Relaxed structures: In0.5Al0.5As/In0.5625Al0.1875Ga0.25P on InP(001)

Each layer is strained to the substrate's lattice, and an alloy is one quasirandom cell.

A superlattice of the two layers (Al16As24Ga5In27P24), relaxed in r2SCAN:
96
Lattice="8.3226 0 0 0 8.3226 0 0 0 34.0056" pbc="T T T"
Al 4.192 0.003 0.73
In 8.288 0.008 0.732
Al 4.19 4.163 0.73
Al 8.293 4.159 0.711
As 2.078 4.138 2
As 2.19 0.025 2.117
As 6.243 4.253 2.11
As 6.126 8.236 2.227
In 6.208 2.12 3.646
In 2.117 6.205 3.609
Al 6.211 6.207 3.61
In 2.121 2.122 3.654
As 8.217 6.239 5.01
As 4.275 6.128 5.125
As 0.002 2.078 5.155
As 4.166 2.186 5.27
Al 4.195 4.199 6.648
In 4.197 8.279 6.647
In 8.283 8.276 6.649
In 8.285 4.202 6.65
As 2.187 4.278 8.053
As 6.129 4.166 8.169
As 2.079 8.215 8.168
As 6.24 0 8.282
In 2.117 2.118 9.56
Al 6.21 2.114 9.567
Al 2.114 6.211 9.552
Al 6.211 6.213 9.557
As 0 6.129 10.844
As 8.216 2.187 10.968
As 4.164 6.24 10.956
As 4.275 2.08 11.08
Al 4.192 4.199 12.364
Al 8.289 4.201 12.357
Al 4.193 8.282 12.371
In 8.284 8.279 12.365
As 2.079 4.182 13.639
As 6.241 4.29 13.756
As 2.187 8.307 13.755
As 6.126 8.201 13.873
In 2.121 2.121 15.241
In 6.209 2.118 15.244
In 2.12 6.205 15.305
Al 6.21 6.206 15.305
As 0.006 2.076 16.737
As 8.218 6.242 16.708
As 4.275 6.132 16.825
As 4.163 2.187 16.852
In 4.194 0.001 18.293
In 8.287 0 18.296
Ga 4.194 4.154 18.295
In 8.291 4.158 18.285
P 2.191 4.177 19.594
P 6.131 4.059 19.694
P 2.08 8.306 19.711
P 6.24 0.105 19.813
In 2.121 2.118 21.102
Al 6.206 2.119 21.103
In 2.126 6.203 21.131
In 6.205 6.206 21.097
P 8.212 2.199 22.41
P 4.277 2.08 22.53
P 8.306 6.135 22.506
P 4.187 6.243 22.626
Al 4.21 0.014 23.826
In 8.259 0.023 23.808
Ga 4.21 4.146 23.815
Ga 8.267 4.148 23.792
P 2.075 4.147 24.958
P 2.184 0.008 25.054
P 6.24 4.158 25.154
P 6.123 8.321 25.256
In 2.116 2.112 26.456
Al 6.211 2.109 26.462
In 2.114 6.204 26.458
Ga 6.209 6.204 26.475
P 8.22 2.079 27.728
P 4.269 2.19 27.84
P 8.213 6.242 27.769
P 4.274 6.133 27.879
In 4.22 0.021 29.22
In 8.261 0.02 29.217
Ga 4.221 4.139 29.21
In 8.267 4.14 29.211
P 2.194 4.15 30.48
P 2.079 0.01 30.596
P 6.129 4.057 30.644
P 6.241 0.106 30.764
In 2.12 2.118 32.028
In 2.122 6.204 31.985
In 6.208 6.207 32.032
Al 6.208 2.117 32.05
P 8.216 2.197 33.354
P 0.014 6.132 33.411
P 4.273 2.086 33.472
P 4.153 6.243 33.529
